Relaxed structures from a DFT study of HCl adsorbed on Al-terminated RuAl(100)

They can include metastable forms and reference structures, such as a clean host or a free molecule. Learned potentials proposed many of the starting structures, and made any amorphous part.

A slab (Al48ClHRu36), relaxed in rev-vdW-DF2 with the first 48 atoms held:
86
Lattice="10.7907 0 0 -4.1503 9.9606 0 0 0 27.5" pbc="T T F"
Al 0 0 6
Al 4.15 0.83 6
Al 8.3 1.66 6
Al 1.66 2.49 6
Al 5.81 3.32 6
Al -0.83 4.15 6
Al 3.32 4.98 6
Al 7.471 5.81 6
Al 0.83 6.64 6
Al 4.98 7.471 6
Al -1.66 8.3 6
Al 2.49 9.131 6
Ru 2.075 0.415 7.496
Ru 6.225 1.245 7.496
Ru -0.415 2.075 7.496
Ru 3.735 2.905 7.496
Ru 7.886 3.735 7.496
Ru 1.245 4.565 7.496
Ru 5.395 5.395 7.496
Ru -1.245 6.225 7.496
Ru 2.905 7.056 7.496
Ru 7.055 7.886 7.496
Ru 0.415 8.716 7.496
Ru 4.565 9.546 7.496
Al 0 0 8.993
Al 4.15 0.83 8.993
Al 8.3 1.66 8.993
Al 1.66 2.49 8.993
Al 5.81 3.32 8.993
Al -0.83 4.15 8.993
Al 3.32 4.98 8.993
Al 7.471 5.81 8.993
Al 0.83 6.64 8.993
Al 4.98 7.471 8.993
Al -1.66 8.3 8.993
Al 2.49 9.131 8.993
Ru 2.075 0.415 10.489
Ru 6.225 1.245 10.489
Ru -0.415 2.075 10.489
Ru 3.735 2.905 10.489
Ru 7.886 3.735 10.489
Ru 1.245 4.565 10.489
Ru 5.395 5.395 10.489
Ru -1.245 6.225 10.489
Ru 2.905 7.056 10.489
Ru 7.055 7.886 10.489
Ru 0.415 8.716 10.489
Ru 4.565 9.546 10.489
Al 0 0 11.968
Al 4.15 0.83 11.968
Al 8.3 1.66 11.968
Al 1.66 2.49 11.968
Al 5.811 3.32 11.968
Al -0.83 4.15 11.968
Al 3.32 4.981 11.967
Al 7.471 5.81 11.968
Al 0.831 6.64 11.968
Al 4.98 7.47 11.967
Al -1.66 8.301 11.968
Al 2.49 9.13 11.968
Ru 2.075 0.415 13.533
Ru 6.225 1.246 13.533
Ru -0.415 2.075 13.532
Ru 3.735 2.905 13.533
Ru 7.886 3.735 13.533
Ru 1.245 4.565 13.532
Ru 5.396 5.395 13.531
Ru -1.245 6.225 13.533
Ru 2.905 7.055 13.536
Ru 7.056 7.886 13.533
Ru 0.415 8.716 13.531
Ru 4.566 9.546 13.531
Al 10.789 0 14.793
Al 4.15 0.829 14.793
Al 8.301 1.659 14.793
Al 1.66 2.491 14.793
Al 5.81 3.322 14.793
Al -0.829 4.15 14.793
Al 3.321 4.979 14.791
Al 7.469 5.81 14.793
Al 0.829 6.64 14.792
Al 4.982 7.471 14.791
Al -1.659 8.301 14.793
Al 2.49 9.132 14.791
Cl 3.094 7.061 17.987
H 3.225 7.08 19.279

A slab (Al48ClHRu36), relaxed in rev-vdW-DF2 with the first 48 atoms held:
86
Lattice="10.7907 0 0 -4.1503 9.9606 0 0 0 27.5" pbc="T T F"
Al 0 0 6
Al 4.15 0.83 6
Al 8.3 1.66 6
Al 1.66 2.49 6
Al 5.81 3.32 6
Al -0.83 4.15 6
Al 3.32 4.98 6
Al 7.471 5.81 6
Al 0.83 6.64 6
Al 4.98 7.471 6
Al -1.66 8.3 6
Al 2.49 9.131 6
Ru 2.075 0.415 7.496
Ru 6.225 1.245 7.496
Ru -0.415 2.075 7.496
Ru 3.735 2.905 7.496
Ru 7.886 3.735 7.496
Ru 1.245 4.565 7.496
Ru 5.395 5.395 7.496
Ru -1.245 6.225 7.496
Ru 2.905 7.056 7.496
Ru 7.055 7.886 7.496
Ru 0.415 8.716 7.496
Ru 4.565 9.546 7.496
Al 0 0 8.993
Al 4.15 0.83 8.993
Al 8.3 1.66 8.993
Al 1.66 2.49 8.993
Al 5.81 3.32 8.993
Al -0.83 4.15 8.993
Al 3.32 4.98 8.993
Al 7.471 5.81 8.993
Al 0.83 6.64 8.993
Al 4.98 7.471 8.993
Al -1.66 8.3 8.993
Al 2.49 9.131 8.993
Ru 2.075 0.415 10.489
Ru 6.225 1.245 10.489
Ru -0.415 2.075 10.489
Ru 3.735 2.905 10.489
Ru 7.886 3.735 10.489
Ru 1.245 4.565 10.489
Ru 5.395 5.395 10.489
Ru -1.245 6.225 10.489
Ru 2.905 7.056 10.489
Ru 7.055 7.886 10.489
Ru 0.415 8.716 10.489
Ru 4.565 9.546 10.489
Al 0.001 0.001 11.966
Al 4.15 0.83 11.967
Al 8.299 1.667 11.971
Al 1.66 2.489 11.966
Al 5.818 3.321 11.971
Al -0.837 4.149 11.971
Al 3.321 4.981 11.966
Al 7.472 5.803 11.971
Al 0.83 6.641 11.967
Al 4.98 7.47 11.966
Al -1.66 8.301 11.967
Al 2.49 9.13 11.967
Ru 2.076 0.414 13.534
Ru 6.224 1.243 13.529
Ru -0.414 2.075 13.526
Ru 3.731 2.904 13.529
Ru 1.249 4.566 13.529
Ru 5.395 5.396 13.526
Ru -1.244 6.227 13.529
Ru 2.905 7.056 13.534
Ru 7.055 7.89 13.529
Ru 0.415 8.716 13.529
Ru 4.566 9.541 13.529
Ru 7.885 3.735 13.583
Al -0.001 0.004 14.793
Al 4.152 0.829 14.793
Al 8.305 1.638 14.79
Al 1.656 2.489 14.793
Al 5.788 3.316 14.79
Al -0.809 4.154 14.79
Al 3.324 4.981 14.793
Al 7.466 5.832 14.79
Al 0.828 6.641 14.793
Al 4.981 7.466 14.793
Al -1.658 8.299 14.793
Al 2.488 9.132 14.793
H 7.882 3.723 16.572
Cl 7.876 3.704 17.923

A slab (Al48ClHRu36), relaxed in rev-vdW-DF2 with the first 48 atoms held:
86
Lattice="10.7907 0 0 -4.1503 9.9606 0 0 0 27.5" pbc="T T F"
Al 0 0 6
Al 4.15 0.83 6
Al 8.3 1.66 6
Al 1.66 2.49 6
Al 5.81 3.32 6
Al -0.83 4.15 6
Al 3.32 4.98 6
Al 7.471 5.81 6
Al 0.83 6.64 6
Al 4.98 7.471 6
Al -1.66 8.3 6
Al 2.49 9.131 6
Ru 2.075 0.415 7.496
Ru 6.225 1.245 7.496
Ru -0.415 2.075 7.496
Ru 3.735 2.905 7.496
Ru 7.886 3.735 7.496
Ru 1.245 4.565 7.496
Ru 5.395 5.395 7.496
Ru -1.245 6.225 7.496
Ru 2.905 7.056 7.496
Ru 7.055 7.886 7.496
Ru 0.415 8.716 7.496
Ru 4.565 9.546 7.496
Al 0 0 8.993
Al 4.15 0.83 8.993
Al 8.3 1.66 8.993
Al 1.66 2.49 8.993
Al 5.81 3.32 8.993
Al -0.83 4.15 8.993
Al 3.32 4.98 8.993
Al 7.471 5.81 8.993
Al 0.83 6.64 8.993
Al 4.98 7.471 8.993
Al -1.66 8.3 8.993
Al 2.49 9.131 8.993
Ru 2.075 0.415 10.489
Ru 6.225 1.245 10.489
Ru -0.415 2.075 10.489
Ru 3.735 2.905 10.489
Ru 7.886 3.735 10.489
Ru 1.245 4.565 10.489
Ru 5.395 5.395 10.489
Ru -1.245 6.225 10.489
Ru 2.905 7.056 10.489
Ru 7.055 7.886 10.489
Ru 0.415 8.716 10.489
Ru 4.565 9.546 10.489
Al 0 0 11.968
Al 4.151 0.83 11.968
Al 8.301 1.66 11.968
Al 1.66 2.49 11.967
Al 5.81 3.32 11.968
Al -0.83 4.15 11.968
Al 3.32 4.98 11.968
Al 7.47 5.811 11.968
Al 0.83 6.64 11.968
Al 4.981 7.47 11.968
Al -1.66 8.3 11.968
Al 2.49 9.131 11.968
Ru 2.075 0.415 13.531
Ru 6.225 1.245 13.533
Ru -0.415 2.075 13.536
Ru 3.736 2.905 13.533
Ru 7.885 3.736 13.531
Ru 1.245 4.566 13.532
Ru 5.395 5.396 13.533
Ru -1.245 6.226 13.533
Ru 2.905 7.055 13.532
Ru 7.055 7.885 13.533
Ru 0.416 8.715 13.533
Ru 4.565 9.545 13.532
Al 4.149 0.829 14.793
Al 8.299 1.66 14.792
Al 1.662 2.49 14.791
Al 5.811 3.321 14.793
Al -0.83 4.151 14.792
Al 3.319 4.98 14.793
Al 7.471 5.809 14.793
Al 0.831 6.639 14.793
Al 4.98 7.471 14.793
Al -1.66 8.302 14.793
Al 2.491 9.13 14.793
Al -4.15 9.959 14.791
Cl -0.25 1.995 18.001
H -0.147 1.942 19.295

A slab (Al48ClHRu36), relaxed in rev-vdW-DF2 with the first 48 atoms held:
86
Lattice="10.7907 0 0 -4.1503 9.9606 0 0 0 27.5" pbc="T T F"
Al 0 0 6
Al 4.15 0.83 6
Al 8.3 1.66 6
Al 1.66 2.49 6
Al 5.81 3.32 6
Al -0.83 4.15 6
Al 3.32 4.98 6
Al 7.471 5.81 6
Al 0.83 6.64 6
Al 4.98 7.471 6
Al -1.66 8.3 6
Al 2.49 9.131 6
Ru 2.075 0.415 7.496
Ru 6.225 1.245 7.496
Ru -0.415 2.075 7.496
Ru 3.735 2.905 7.496
Ru 7.886 3.735 7.496
Ru 1.245 4.565 7.496
Ru 5.395 5.395 7.496
Ru -1.245 6.225 7.496
Ru 2.905 7.056 7.496
Ru 7.055 7.886 7.496
Ru 0.415 8.716 7.496
Ru 4.565 9.546 7.496
Al 0 0 8.993
Al 4.15 0.83 8.993
Al 8.3 1.66 8.993
Al 1.66 2.49 8.993
Al 5.81 3.32 8.993
Al -0.83 4.15 8.993
Al 3.32 4.98 8.993
Al 7.471 5.81 8.993
Al 0.83 6.64 8.993
Al 4.98 7.471 8.993
Al -1.66 8.3 8.993
Al 2.49 9.131 8.993
Ru 2.075 0.415 10.489
Ru 6.225 1.245 10.489
Ru -0.415 2.075 10.489
Ru 3.735 2.905 10.489
Ru 7.886 3.735 10.489
Ru 1.245 4.565 10.489
Ru 5.395 5.395 10.489
Ru -1.245 6.225 10.489
Ru 2.905 7.056 10.489
Ru 7.055 7.886 10.489
Ru 0.415 8.716 10.489
Ru 4.565 9.546 10.489
Al -0.001 -0.001 11.967
Al 4.148 0.837 11.971
Al 8.3 1.659 11.966
Al 1.667 2.491 11.971
Al 5.803 3.319 11.971
Al -0.83 4.151 11.966
Al 3.322 4.973 11.971
Al 7.471 5.811 11.967
Al 0.829 6.64 11.966
Al 4.981 7.471 11.967
Al -1.66 8.3 11.967
Al 2.491 9.131 11.966
Ru 2.074 0.413 13.529
Ru 6.226 1.245 13.526
Ru -0.419 2.074 13.528
Ru 7.89 3.736 13.528
Ru 1.244 4.566 13.526
Ru 5.396 5.397 13.528
Ru -1.246 6.226 13.534
Ru 2.905 7.06 13.529
Ru 7.055 7.885 13.529
Ru 0.416 8.711 13.528
Ru 4.566 9.545 13.534
Ru 3.735 2.905 13.583
Al 4.155 0.808 14.79
Al 8.296 1.659 14.793
Al 1.638 2.486 14.79
Al 5.832 3.325 14.79
Al -0.826 4.151 14.793
Al 3.316 5.002 14.79
Al 7.468 5.811 14.793
Al 0.831 6.636 14.793
Al 4.982 7.469 14.793
Al -1.662 8.302 14.793
Al 2.49 9.135 14.793
Al -4.148 9.959 14.793
H 3.734 2.9 16.569
Cl 3.731 2.885 17.92

A slab (Al48ClHRu36), relaxed in rev-vdW-DF2 with the first 48 atoms held:
86
Lattice="10.7907 0 0 -4.1503 9.9606 0 0 0 27.5" pbc="T T F"
Al 0 0 6
Al 4.15 0.83 6
Al 8.3 1.66 6
Al 1.66 2.49 6
Al 5.81 3.32 6
Al -0.83 4.15 6
Al 3.32 4.98 6
Al 7.471 5.81 6
Al 0.83 6.64 6
Al 4.98 7.471 6
Al -1.66 8.3 6
Al 2.49 9.131 6
Ru 2.075 0.415 7.496
Ru 6.225 1.245 7.496
Ru -0.415 2.075 7.496
Ru 3.735 2.905 7.496
Ru 7.886 3.735 7.496
Ru 1.245 4.565 7.496
Ru 5.395 5.395 7.496
Ru -1.245 6.225 7.496
Ru 2.905 7.056 7.496
Ru 7.055 7.886 7.496
Ru 0.415 8.716 7.496
Ru 4.565 9.546 7.496
Al 0 0 8.993
Al 4.15 0.83 8.993
Al 8.3 1.66 8.993
Al 1.66 2.49 8.993
Al 5.81 3.32 8.993
Al -0.83 4.15 8.993
Al 3.32 4.98 8.993
Al 7.471 5.81 8.993
Al 0.83 6.64 8.993
Al 4.98 7.471 8.993
Al -1.66 8.3 8.993
Al 2.49 9.131 8.993
Ru 2.075 0.415 10.489
Ru 6.225 1.245 10.489
Ru -0.415 2.075 10.489
Ru 3.735 2.905 10.489
Ru 7.886 3.735 10.489
Ru 1.245 4.565 10.489
Ru 5.395 5.395 10.489
Ru -1.245 6.225 10.489
Ru 2.905 7.056 10.489
Ru 7.055 7.886 10.489
Ru 0.415 8.716 10.489
Ru 4.565 9.546 10.489
Al 0 0 11.968
Al 4.15 0.83 11.968
Al 8.3 1.66 11.968
Al 1.66 2.49 11.968
Al 5.811 3.32 11.968
Al -0.83 4.15 11.968
Al 3.32 4.981 11.968
Al 7.471 5.81 11.968
Al 0.83 6.64 11.967
Al 4.98 7.47 11.968
Al -1.661 8.301 11.968
Al 2.49 9.13 11.967
Ru 2.074 0.415 13.533
Ru 6.225 1.246 13.533
Ru -0.415 2.075 13.532
Ru 3.735 2.905 13.533
Ru 7.886 3.735 13.533
Ru 1.245 4.565 13.531
Ru 5.396 5.395 13.531
Ru -1.246 6.225 13.533
Ru 2.905 7.056 13.536
Ru 7.056 7.886 13.533
Ru 0.415 8.716 13.53
Ru 4.565 9.546 13.532
Al 10.789 0 14.793
Al 4.15 0.829 14.793
Al 8.301 1.659 14.793
Al 1.659 2.491 14.793
Al 5.81 3.321 14.793
Al -0.829 4.15 14.793
Al 3.32 4.979 14.791
Al 7.469 5.81 14.793
Al 0.828 6.64 14.79
Al 4.981 7.471 14.791
Al -1.659 8.301 14.793
Al 2.489 9.132 14.79
Cl 2.799 7.112 17.966
H 2.742 7.149 19.264
